Relaxed structures from a DFT study of these cases:
- an O vacancy near the interface of amorphous Al2O3 on amorphous InGaZn4O7
- an O vacancy with added H near the interface of amorphous Al2O3 on amorphous InGaZn4O7

They can include metastable forms and reference structures, such as a clean host or a free molecule. Learned potentials proposed many of the starting structures, and made any amorphous part.

A periodic cell (Al52Ga11HIn11O154Zn44, charge +1), relaxed in r2SCAN:
273
Lattice="11 0 0 0 11 0 0 0 25.5228" pbc="T T T"
O 2.165 0.27 0.004
Al 3.609 1.303 0.062
Zn 3.532 4.318 0.065
Zn 0.549 1.28 0.232
O 5.474 3.785 0.172
O 8.573 7.73 0.195
Al 10.68 4.518 0.365
Zn 2.254 6.921 0.375
Zn 5.091 8.614 0.402
Ga 6.636 0.471 0.521
Zn 10.523 7.851 0.474
O 7.001 9.7 0.579
In 7.582 5.799 0.684
O 3.2 8.794 0.785
Zn 8.601 2.29 1.418
O 2.987 5.557 1.442
O 6.016 7.18 1.446
O 3.93 1.847 1.711
O 10.41 1.55 1.843
O 6.859 1.356 2.115
O 7.752 3.973 2.067
O 0.869 7.577 2.098
In 7.748 8.44 2.137
O 10.845 4.44 2.155
In 5.686 3.184 2.274
Zn 4.449 6.508 2.379
Zn 1.344 5.673 2.58
O 8.696 6.587 2.575
Zn 2.359 8.885 2.619
Zn 10.706 10.882 2.775
O 9.544 9.354 2.956
O 1.667 10.67 3.034
Ga 3.043 0.949 3.074
Zn 0.324 2.754 3.192
O 4.865 4.875 3.323
Zn 10.487 7.682 3.541
In 8.94 4.808 3.647
O 3.8 7.913 3.613
O 6.961 9.614 3.643
O 2.156 2.429 3.828
O 4.401 10.981 3.837
Zn 6.307 0.641 3.861
O 5.484 2.525 4.379
O 1.949 5.471 4.444
Zn 5.268 8.98 4.421
Ga 8.649 10.053 4.593
O 10.2 3.376 4.728
In 3.43 3.852 4.673
O 10.285 0.195 4.774
Zn 5.741 5.767 4.813
O 0.928 8.4 4.855
O 9.951 6.327 5.046
Zn 2.602 7.305 5.058
Zn 1.035 10.357 5.135
O 7.684 0.487 5.348
O 7.565 5.034 5.275
O 6.354 7.403 5.538
Zn 4.309 0.536 5.716
In 0.377 4.851 5.751
O 8.92 8.68 5.789
Zn 9.448 1.615 5.905
Ga 8.131 6.901 5.893
O 2.43 0.277 6.134
O 4.649 4.693 6.096
In 6.457 3.279 6.169
O 5.132 9.79 6.196
In 10.752 7.994 6.601
O 1.842 3.621 6.663
O 3.258 7.769 6.807
Zn 6.677 10.858 6.916
O 5.412 1.516 7.017
Zn 1.543 1.693 6.993
O 8.227 2.523 7.146
Zn 5.307 8.167 7.193
Zn 2.781 9.64 7.348
O 0.597 6.201 7.421
O 0.762 9.525 7.51
O 10.732 1.556 7.583
O 8.753 6.966 7.721
Zn 4.705 5.174 7.976
O 6.285 4.114 8.201
Zn 2.355 6.852 8.221
Zn 9.739 2.955 8.532
Ga 1.989 3.896 8.516
O 5.621 6.836 8.515
O 6.826 9.812 8.512
Zn 4.263 1.254 8.551
Zn 0.062 10.922 8.629
Zn 7.044 2.417 8.753
Zn 7.325 5.728 8.8
O 3.812 10.391 8.801
O 2.596 2.192 8.899
Zn 10.281 5.814 8.926
O 3.135 5.181 9.118
In 8.382 8.605 9.118
O 8.821 4.588 9.318
O 0.413 4.04 9.437
O 9.537 10.251 9.705
O 5.73 1.522 9.903
O 2.427 7.756 9.861
O 8.61 2.196 10.106
Zn 5.781 10.401 10.134
O 10.495 7.247 10.199
O 1.126 0.087 10.29
O 7.57 7.188 10.411
Zn 5.567 7.382 10.376
In 2.844 9.73 10.546
Ga 8.608 0.503 10.778
In 2.172 1.807 10.965
Ga 8.39 3.873 11.066
Ga 1.109 7.361 11.057
O 4.787 8.994 11.099
Zn 3.487 5.277 11.184
Ga 5.443 2.63 11.327
O 6.585 4.1 11.357
Zn 0.342 4.462 11.367
Zn 10.828 10.049 11.442
O 7.219 10.587 11.459
O 3.6 0.456 11.623
O 3.739 3.342 11.559
Zn 9.051 7.116 11.698
O 9.564 5.101 11.857
O 4.889 6.367 11.938
O 1.643 5.795 12.02
O 1.375 8.9 12.03
O 0.71 2.696 12.207
O 9.73 0.52 12.28
O 9.615 8.77 12.518
Zn 6.418 5.562 12.784
Zn 4.407 8.262 12.832
O 8.449 2.874 12.918
Zn 8.187 9.918 12.989
O 5.665 1.771 13.084
Ga 10.122 2.152 13.102
Al 4.174 0.591 13.268
O 7.903 6.495 13.715
Zn 4.276 3.328 13.814
Zn 9.551 5.429 13.809
Zn 0.326 8.923 13.772
Al 1.785 6.007 13.926
O 3.004 7.302 13.954
O 4.5 10.066 13.996
O 3.143 1.705 14.087
Ga 7.092 2.557 14.094
Zn 1.579 2.799 14.085
O 0.145 6.874 14.113
O 2.775 4.49 14.214
O 10.68 3.959 14.343
O 6.152 4.192 14.306
O 5.655 7.899 14.595
O 10.735 1.411 14.703
O 7.318 10.105 14.699
Al 7.43 7.44 15.187
Al 4.103 7.31 15.269
Al 5.653 9.711 15.272
Al 0.274 10.788 15.347
H 10.4 1.903 15.496
O 7.727 1.727 15.68
O 1.389 5.665 15.892
Al 10.942 6.859 15.905
O 9.04 7.862 15.939
Al 8.022 0.014 16.028
O 1.596 3.124 16.148
Al 0.016 4.136 16.095
Al 2.935 4.369 16.1
Al 5.923 4.68 16.057
O 4.313 5.728 16.052
O 4.62 3.259 16.15
O 9.686 10.512 16.177
O 6.853 6.282 16.402
O 5.346 0.082 16.526
O 9.937 5.543 16.544
O 1.17 0.326 16.695
O 3.432 8.042 16.71
O 6.367 8.793 16.769
O 7.43 4.048 16.871
O 10.029 2.946 17.016
O 0.424 8.255 16.952
Al 9.787 8.994 17.037
Al 4.879 1.747 17.076
Al 1.661 1.816 17.353
Al 8.063 2.485 17.399
Al 8.442 5.369 17.501
Al 3.578 6.356 17.726
Al 2.029 8.573 17.727
O 7.674 10.885 17.779
O 3.327 1.457 17.892
O 3.038 4.659 17.898
Al 6.437 7.408 17.964
Al 6.05 10.16 18.025
O 6.218 2.276 18.169
O 5.101 6.386 18.579
O 7.793 6.538 18.693
O 2.351 7.13 18.677
O 9.483 9.322 18.728
O 8.956 1.78 18.841
O 1.145 2.781 18.781
O 2.243 9.947 18.784
Al 10.288 3.018 18.961
O 9.15 4.454 19.001
O 5.919 8.741 19.144
Al 8.946 0.046 19.219
Al 3.328 0.279 19.229
O 5.087 0.081 19.326
Al 2.483 4.016 19.441
Al 5.766 2.998 19.702
O 1.159 5.153 20.043
O 3.947 3.031 20.065
O 6.505 4.564 20.107
Al 10.01 8.377 20.104
O 10.674 0.162 20.249
Al 8.259 5.485 20.174
Al 5.252 5.794 20.247
O 0.73 8.329 20.203
Al 1.989 6.878 20.38
Al 1.179 10.052 20.414
O 9.457 6.82 20.522
O 7.76 10.801 20.547
O 3.585 5.513 20.678
Al 5.013 8.548 20.652
O 2.437 0.331 20.766
O 10.576 2.944 20.833
Al 6.096 0.279 20.883
O 3.286 8.259 21.015
O 5.891 2 21.146
O 5.865 7.09 21.276
Al 0.574 4.268 21.423
Al 10.741 1.365 21.631
O 9.453 9.081 21.635
O 5.288 9.923 21.679
Al 4.237 2.578 21.841
O 2.202 3.671 22.046
O 8.346 5.457 22.05
O 1.806 6.542 22.159
Al 9.017 7.206 22.22
Al 8.412 10.438 22.215
O 0.929 10.002 22.365
O 9.23 1.092 22.498
Al 3.272 5.261 22.535
Al 2.334 0.253 22.572
O 3.946 1.083 22.75
O 4.719 4.026 22.809
Al 2.957 8.002 22.784
O 1.05 1.554 22.911
O 6.837 0.262 22.992
O 10.772 4.703 22.958
O 7.637 7.834 23.077
O 4.19 6.762 23.206
Al 5.964 7.153 23.162
O 10.428 7.423 23.297
O 7.538 3.307 23.422
Al 8.941 4.499 23.368
Al 10.615 9.239 23.402
Al 5.056 10.513 23.404
O 3.24 9.79 23.5
Al 7.903 1.592 23.561
Al 0.802 6.28 23.682
Al 1.625 3.187 23.777
O 8.968 9.904 23.883
Al 6.023 4.139 24.029
O 2.253 5.013 24.098
O 5.744 8.819 24.108
O 1.913 7.807 24.238
O 6.511 5.802 24.268
Al 7.71 8.851 24.571
O 3.012 2.669 24.745
Al 2.109 9.524 25.025
O 5.038 0.37 25.092
O 0.386 3.097 25.119
O 9.072 4.678 25.143
O 0.288 9.487 25.107
O 8.033 1.412 25.285
O 0.338 6.085 25.449

A periodic cell (Al52Ga11HIn11O154Zn44, charge +1), relaxed in r2SCAN:
273
Lattice="11 0 0 0 11 0 0 0 25.5228" pbc="T T T"
O 2.156 0.28 -0.001
Al 3.601 1.308 0.059
Zn 3.522 4.323 0.064
Zn 0.542 1.285 0.248
O 5.472 3.81 0.173
O 8.559 7.725 0.186
Al 10.676 4.519 0.357
Zn 2.231 6.945 0.408
Zn 5.08 8.612 0.41
Ga 6.622 0.47 0.515
Zn 10.508 7.86 0.467
O 6.987 9.699 0.578
In 7.57 5.792 0.692
O 3.193 8.81 0.792
Zn 8.59 2.289 1.414
O 2.978 5.558 1.442
O 6.007 7.176 1.442
O 3.921 1.861 1.704
O 10.398 1.55 1.845
O 6.846 1.36 2.106
O 7.74 3.968 2.074
O 10.841 4.44 2.145
O 0.865 7.584 2.088
In 7.74 8.438 2.138
In 5.672 3.187 2.281
Zn 4.441 6.506 2.382
Zn 1.333 5.672 2.582
O 8.685 6.583 2.562
Zn 2.35 8.9 2.638
Zn 10.714 10.887 2.801
O 9.537 9.357 2.954
O 1.663 10.682 3.03
Ga 3.034 0.957 3.071
Zn 0.319 2.76 3.189
O 4.864 4.88 3.332
Zn 10.491 7.693 3.542
In 8.934 4.813 3.647
O 3.795 7.915 3.61
O 6.952 9.605 3.647
Zn 6.311 0.631 3.844
O 2.154 2.446 3.814
O 4.402 10.983 3.81
O 5.461 2.516 4.391
O 1.944 5.483 4.441
Zn 5.245 8.996 4.426
Ga 8.645 10.05 4.596
O 10.197 3.385 4.723
In 3.419 3.863 4.683
O 10.279 0.195 4.783
Zn 5.732 5.79 4.824
O 0.93 8.403 4.841
O 9.946 6.332 5.036
Zn 2.603 7.313 5.065
Zn 1.014 10.357 5.225
O 7.675 0.485 5.338
O 7.558 5.046 5.272
O 6.359 7.421 5.55
Zn 4.33 0.603 5.677
In 0.373 4.862 5.749
O 8.926 8.682 5.794
Zn 9.448 1.621 5.905
Ga 8.134 6.904 5.901
O 2.461 0.325 6.118
O 4.649 4.703 6.098
In 6.459 3.294 6.168
O 5.078 9.814 6.194
In 10.76 8 6.602
O 1.849 3.641 6.652
O 3.279 7.779 6.804
Zn 6.659 10.864 6.899
O 5.427 1.529 7.025
Zn 1.55 1.71 6.999
O 8.227 2.534 7.131
Zn 5.356 8.199 7.212
Zn 2.87 9.674 7.314
O 0.604 6.215 7.416
O 0.791 9.586 7.409
O 10.737 1.561 7.575
O 8.765 6.96 7.723
Zn 4.709 5.188 7.976
O 6.281 4.114 8.204
Zn 2.369 6.872 8.212
O 6.792 9.746 8.45
Zn 9.74 2.958 8.523
Ga 1.99 3.924 8.507
O 5.634 6.836 8.517
Zn 4.263 1.289 8.55
Zn 0.075 10.913 8.613
Zn 7.04 2.417 8.752
Zn 7.327 5.716 8.824
O 3.83 10.423 8.823
O 2.589 2.212 8.883
Zn 10.277 5.811 8.924
O 3.138 5.203 9.117
In 8.375 8.602 9.12
O 8.821 4.576 9.332
O 0.413 4.063 9.42
O 9.552 10.232 9.676
O 2.398 7.809 9.832
O 5.723 1.516 9.913
O 8.609 2.169 10.065
Zn 5.771 10.39 10.08
O 10.499 7.242 10.201
O 1.119 0.079 10.278
O 7.575 7.186 10.415
Zn 5.572 7.382 10.375
In 2.843 9.753 10.562
Ga 8.62 0.489 10.759
In 2.139 1.826 10.942
Ga 1.117 7.37 11.048
Ga 8.399 3.828 11.08
O 4.784 9 11.085
Zn 3.5 5.257 11.192
Ga 5.427 2.636 11.332
O 6.589 4.093 11.354
Zn 0.34 4.482 11.366
O 7.247 10.498 11.376
Zn 10.839 10.037 11.464
O 3.722 3.33 11.555
O 3.523 0.471 11.69
Zn 9.058 7.099 11.693
O 9.554 5.092 11.864
O 4.904 6.359 11.928
O 1.665 5.813 12.011
O 1.375 8.891 12.056
O 0.714 2.741 12.177
O 9.714 0.471 12.27
O 9.653 8.72 12.572
O 8.434 2.744 12.815
Zn 6.425 5.547 12.779
Zn 4.446 8.268 12.822
Zn 8.2 9.89 12.946
O 5.665 1.762 13.062
Ga 10.154 2.114 13.142
Al 4.201 0.581 13.292
O 7.888 6.498 13.712
Zn 9.541 5.452 13.812
Zn 0.355 8.821 13.815
Zn 4.304 3.302 13.946
Al 1.86 6.016 13.913
O 3.068 7.307 13.905
Ga 7.113 2.542 14.047
O 4.539 10.038 13.976
Zn 1.631 2.613 14.092
O 2.701 4.41 14.214
O 0.167 6.743 14.171
O 3.265 1.64 14.286
O 10.393 3.82 14.347
O 6.186 4.174 14.32
O 0.14 1.347 14.471
O 5.669 7.878 14.642
O 7.325 10.092 14.658
Al 7.441 7.407 15.205
Al 4.098 7.288 15.277
Al 5.678 9.675 15.262
Al 0.272 10.82 15.25
O 7.676 1.719 15.644
O 1.731 5.936 15.918
Al 8.035 0.022 15.959
Al 0.103 6.705 15.987
O 9.047 7.755 15.982
O 4.613 3.255 16.146
Al 10.686 3.734 16.051
Al 2.841 4.453 16.102
Al 5.948 4.645 16.083
O 4.351 5.704 16.053
O 9.69 10.464 16.08
O 1.451 3.234 16.209
O 6.885 6.234 16.417
O 5.328 0.036 16.523
O 10.067 5.364 16.585
O 3.494 8.065 16.729
O 6.486 8.803 16.774
O 0.742 0.607 16.928
O 7.452 3.994 16.94
H 10.839 0.983 17.04
Al 4.834 1.716 17.009
O 0.429 8.197 16.989
Al 9.799 8.945 16.993
O 9.884 2.675 17.176
Al 1.664 2.031 17.483
Al 7.947 2.354 17.486
Al 8.477 5.341 17.514
O 7.697 0.018 17.736
Al 3.584 6.329 17.707
Al 2.05 8.517 17.724
O 3.266 1.409 17.821
O 3.042 4.625 17.93
Al 6.459 7.398 17.959
Al 6.083 10.17 18.008
O 6.134 2.238 18.152
O 5.107 6.386 18.571
O 7.811 6.532 18.69
O 2.386 7.114 18.694
O 9.465 9.358 18.685
O 2.187 9.97 18.686
O 1.097 2.856 18.908
O 9.184 4.491 19.04
O 8.781 1.834 19.085
Al 10.189 3.004 19.088
O 5.926 8.745 19.124
Al 3.313 0.247 19.19
O 5.068 0.064 19.308
Al 8.917 0.071 19.267
Al 2.515 4.115 19.552
Al 5.752 2.982 19.691
O 3.94 2.997 20.073
O 6.499 4.546 20.093
O 1.125 5.226 20.079
Al 9.978 8.399 20.073
O 10.655 0.203 20.226
Al 8.254 5.503 20.182
Al 5.25 5.779 20.229
O 0.706 8.355 20.162
Al 1.942 6.921 20.385
Al 1.14 10.075 20.386
O 9.446 6.846 20.522
O 7.716 10.726 20.548
Al 5.006 8.536 20.628
O 2.435 0.297 20.729
O 3.581 5.464 20.659
Al 6.068 0.256 20.878
O 10.519 2.97 20.922
O 3.275 8.254 21
O 5.907 1.982 21.133
O 5.855 7.077 21.255
Al 0.534 4.31 21.438
O 9.463 9.102 21.623
Al 10.722 1.368 21.66
O 5.267 9.901 21.675
Al 4.274 2.558 21.837
O 2.163 3.702 22.025
O 8.337 5.477 22.049
O 1.809 6.568 22.165
Al 9.019 7.224 22.218
Al 8.377 10.411 22.225
O 0.905 10.023 22.335
Al 2.329 0.244 22.546
O 9.204 1.064 22.494
Al 3.261 5.257 22.534
O 3.943 1.066 22.722
O 4.713 4.015 22.803
Al 2.957 7.998 22.785
O 1.06 1.554 22.896
O 6.814 0.251 22.991
O 10.752 4.75 22.975
O 7.624 7.865 23.047
Al 5.962 7.153 23.146
O 4.191 6.752 23.184
O 10.428 7.444 23.295
O 7.528 3.309 23.41
Al 8.924 4.514 23.372
Al 10.607 9.257 23.394
Al 5.043 10.499 23.402
O 3.222 9.79 23.489
Al 7.883 1.59 23.551
Al 0.799 6.294 23.691
Al 1.629 3.187 23.766
O 8.955 9.898 23.887
Al 6.017 4.146 24.026
O 2.248 5.012 24.092
O 5.728 8.809 24.109
O 6.522 5.807 24.247
O 1.921 7.808 24.249
Al 7.695 8.848 24.573
O 3.024 2.672 24.722
Al 2.104 9.531 25.029
O 5.024 0.369 25.083
O 0.387 3.098 25.106
O 9.059 4.67 25.148
O 0.284 9.496 25.094
O 8.015 1.415 25.276
O 0.327 6.092 25.448

A periodic cell (Al52Ga11HIn11O154Zn44, charge +3), relaxed in HSE06:
273
Lattice="11 0 0 0 11 0 0 0 25.5228" pbc="T T T"
Zn 3.554 4.338 0.036
Zn 0.614 1.36 0.189
O 5.491 3.795 0.15
O 8.636 7.771 0.2
Al 10.738 4.568 0.309
Zn 2.282 6.973 0.361
Zn 5.146 8.648 0.394
Ga 6.682 0.498 0.493
Zn 10.573 7.886 0.499
O 7.074 9.737 0.545
In 7.65 5.848 0.692
O 3.247 8.833 0.768
Zn 8.637 2.339 1.363
O 3.025 5.594 1.401
O 6.061 7.221 1.431
O 3.948 1.904 1.646
O 10.456 1.596 1.789
O 7.789 4.01 2.046
O 6.888 1.393 2.077
O 10.901 4.474 2.094
O 0.904 7.605 2.105
In 7.777 8.475 2.116
In 5.74 3.222 2.233
Zn 4.483 6.545 2.346
Zn 1.384 5.694 2.549
O 8.699 6.613 2.57
Zn 2.394 8.921 2.592
Zn 10.69 10.926 2.711
O 9.563 9.379 2.943
Ga 3.065 1.003 2.994
O 1.683 10.719 2.979
Zn 0.341 2.811 3.159
O 4.912 4.912 3.278
Zn 10.52 7.722 3.537
In 8.951 4.841 3.635
O 3.816 7.935 3.599
O 6.98 9.638 3.614
O 4.402 0.048 3.801
Zn 6.318 0.685 3.819
O 2.193 2.467 3.792
O 5.523 2.577 4.332
O 1.976 5.493 4.429
Zn 5.284 9.018 4.383
In 3.478 3.895 4.566
Ga 8.661 10.07 4.57
O 10.285 0.233 4.733
O 10.228 3.45 4.691
Zn 5.773 5.788 4.799
O 0.964 8.467 4.852
O 9.968 6.379 5.024
Zn 1.077 10.431 4.987
Zn 2.625 7.336 5.052
O 7.676 0.486 5.327
O 7.586 5.062 5.266
O 6.382 7.436 5.515
Zn 4.23 0.551 5.673
In 0.403 4.898 5.721
Ga 8.167 6.937 5.843
O 8.954 8.723 5.794
Zn 9.402 1.565 5.924
O 4.626 4.711 6.044
In 6.43 3.305 6.134
O 2.368 0.276 6.162
O 5.038 9.797 6.16
In 10.798 8.067 6.568
O 1.746 3.608 6.709
O 3.22 7.763 6.837
Zn 6.583 10.884 6.836
O 5.328 1.546 6.979
Zn 1.423 1.697 6.952
O 8.178 2.517 7.128
Zn 5.259 8.142 7.118
O 0.572 6.25 7.389
Zn 2.772 9.654 7.358
O 10.665 1.44 7.638
O 8.706 6.991 7.689
O 0.803 9.413 7.704
Zn 4.615 5.165 7.938
O 6.218 4.122 8.163
Zn 2.297 6.896 8.272
O 6.741 9.842 8.429
Zn 4.178 1.313 8.524
Zn 9.7 2.918 8.494
Ga 1.904 3.876 8.543
O 5.526 6.834 8.482
Zn 6.958 2.408 8.694
Zn 7.248 5.77 8.65
Zn 0.054 10.834 8.739
Zn 10.241 5.849 8.841
O 3.776 10.425 8.867
O 2.491 2.175 8.986
In 8.262 8.637 8.987
O 3.062 5.161 9.129
O 8.747 4.623 9.194
O 0.291 4.057 9.379
O 9.454 10.182 9.713
O 5.65 1.568 9.86
O 2.397 7.748 9.967
Zn 5.619 10.367 10.007
O 8.566 2.195 10.113
O 10.519 7.171 10.246
O 7.497 7.208 10.288
Zn 5.49 7.357 10.352
O 1.048 10.923 10.487
In 2.832 9.707 10.601
Ga 8.503 0.457 10.69
Ga 8.317 3.936 10.857
In 2.122 1.73 11.011
Ga 1.103 7.24 11.112
Zn 3.47 5.207 11.205
O 4.731 8.944 11.161
Zn 0.229 4.382 11.323
O 7.047 10.616 11.313
Ga 5.433 2.573 11.354
O 6.634 3.991 11.513
Zn 8.975 7.012 11.488
Zn 10.682 9.936 11.64
O 3.543 0.43 11.708
O 3.747 3.3 11.655
O 9.437 5.053 11.824
O 4.905 6.29 11.91
O 1.548 5.663 12.018
O 0.623 2.648 12.117
O 1.276 8.774 12.212
O 9.493 0.408 12.271
O 9.284 8.705 12.453
Zn 6.392 5.566 12.871
Zn 4.427 8.137 12.915
Zn 7.723 9.85 12.875
O 5.741 1.685 13.049
Ga 10.149 1.907 13.038
H 1.563 8.482 13.1
Al 4.224 0.559 13.319
O 8.671 2.982 13.39
Zn 4.268 3.361 13.819
Zn 9.245 4.967 13.776
O 2.842 7.162 13.798
Al 1.594 5.797 13.913
O 7.887 6.527 13.867
O 4.426 10.018 14.027
Ga 7.057 2.517 14.117
Zn 9.591 7.885 14.107
O 3.311 1.7 14.232
Zn 1.64 2.615 14.171
O 6.119 4.172 14.346
O 0.069 4.404 14.319
O 0.159 1.355 14.428
O 2.739 4.411 14.351
O 0.214 6.958 14.367
O 5.323 7.711 14.722
O 7.2 9.618 14.696
Al 3.652 7.111 15.322
Al 7.138 7.688 15.312
Al 4.966 9.43 15.591
O 7.374 1.514 15.666
Al 10.539 1.045 16.009
Al 10.832 3.93 15.991
O 8.959 8.004 15.973
O 9.497 10.625 15.975
Al 7.697 10.77 15.961
Al 5.948 4.699 16.102
O 1.934 6.047 16.059
Al 0.312 6.759 16.118
O 4.616 3.286 16.237
Al 2.949 4.353 16.218
O 1.47 3.244 16.347
O 4.333 5.734 16.272
O 9.742 2.618 16.419
O 3.458 8.57 16.375
O 6.919 6.279 16.459
O 5.215 10.973 16.645
O 10.149 5.471 16.658
O 7.499 4.012 16.834
O 6.284 8.719 16.814
O 0.513 8.352 16.912
Al 9.913 9.161 16.911
Al 4.846 1.726 17.077
O 0.678 0.67 17.197
Al 7.948 2.347 17.291
Al 8.489 5.372 17.477
Al 1.637 2.002 17.645
Al 2.161 8.699 17.627
O 7.641 10.862 17.765
O 3.299 1.49 17.944
Al 3.649 6.088 17.963
Al 6.481 7.36 18.028
O 3.042 4.484 18.093
Al 6.044 10.146 18.116
O 6.219 2.243 18.152
O 2.547 7.257 18.581
O 9.602 9.416 18.632
O 9.039 1.807 18.704
O 5.192 6.33 18.683
O 7.886 6.533 18.708
O 2.279 10.022 18.741
O 1.041 2.892 19.03
O 9.214 4.431 18.977
Al 9.001 0.079 19.192
O 5.982 8.713 19.188
Al 3.376 0.295 19.268
Al 10.242 3.014 19.281
O 5.121 0.086 19.399
Al 5.83 2.971 19.7
Al 2.545 4.077 19.779
O 1.168 5.342 20.036
Al 10.036 8.376 19.999
O 6.595 4.523 20.106
O 0.766 8.416 20.134
O 4.036 2.982 20.167
Al 8.346 5.494 20.167
O 10.686 0.291 20.269
Al 5.355 5.738 20.344
Al 1.996 7.026 20.328
Al 1.155 10.149 20.379
O 9.6 6.792 20.491
O 7.824 10.873 20.511
O 3.65 5.481 20.656
Al 5.072 8.518 20.679
O 2.456 0.344 20.768
Al 6.169 0.269 20.948
O 10.474 3.074 21.047
O 3.34 8.266 20.99
O 6.051 2.008 21.156
O 5.927 7.071 21.313
Al 0.504 4.501 21.426
O 9.39 9.068 21.486
Al 10.796 1.423 21.71
O 5.363 9.886 21.696
Al 4.461 2.543 21.881
O 2.124 3.813 21.905
O 8.371 5.522 22.013
O 1.858 6.619 22.127
Al 9.077 7.288 22.168
Al 8.496 10.462 22.171
O 0.915 10.087 22.358
O 9.281 1.108 22.52
Al 3.292 5.309 22.513
Al 2.392 0.276 22.563
O 4.044 1.062 22.717
O 4.765 4.051 22.796
Al 3.009 8.023 22.77
O 6.894 0.269 22.946
O 1.153 1.617 22.887
O 10.762 4.881 22.978
O 7.7 7.84 23.093
O 4.238 6.781 23.19
Al 6.027 7.173 23.185
O 10.486 7.525 23.253
O 7.572 3.353 23.407
Al 8.939 4.592 23.366
Al 5.111 10.493 23.403
Al 7.934 1.63 23.526
Al 10.71 9.293 23.468
O 3.276 9.81 23.467
Al 1.681 3.247 23.703
Al 0.831 6.361 23.658
O 9.047 9.912 23.826
Al 6.064 4.172 24.039
O 2.285 5.039 24.038
O 5.791 8.831 24.105
O 1.956 7.858 24.216
O 6.57 5.822 24.282
O 3.076 2.707 24.646
Al 7.789 8.877 24.556
O 0.443 3.159 25.041
Al 2.171 9.569 25.016
O 5.087 0.385 25.065
O 9.108 4.721 25.138
O 0.357 9.529 25.149
O 8.057 1.446 25.244
O 0.389 6.146 25.421
O 2.22 0.326 25.461
Al 3.667 1.352 25.515
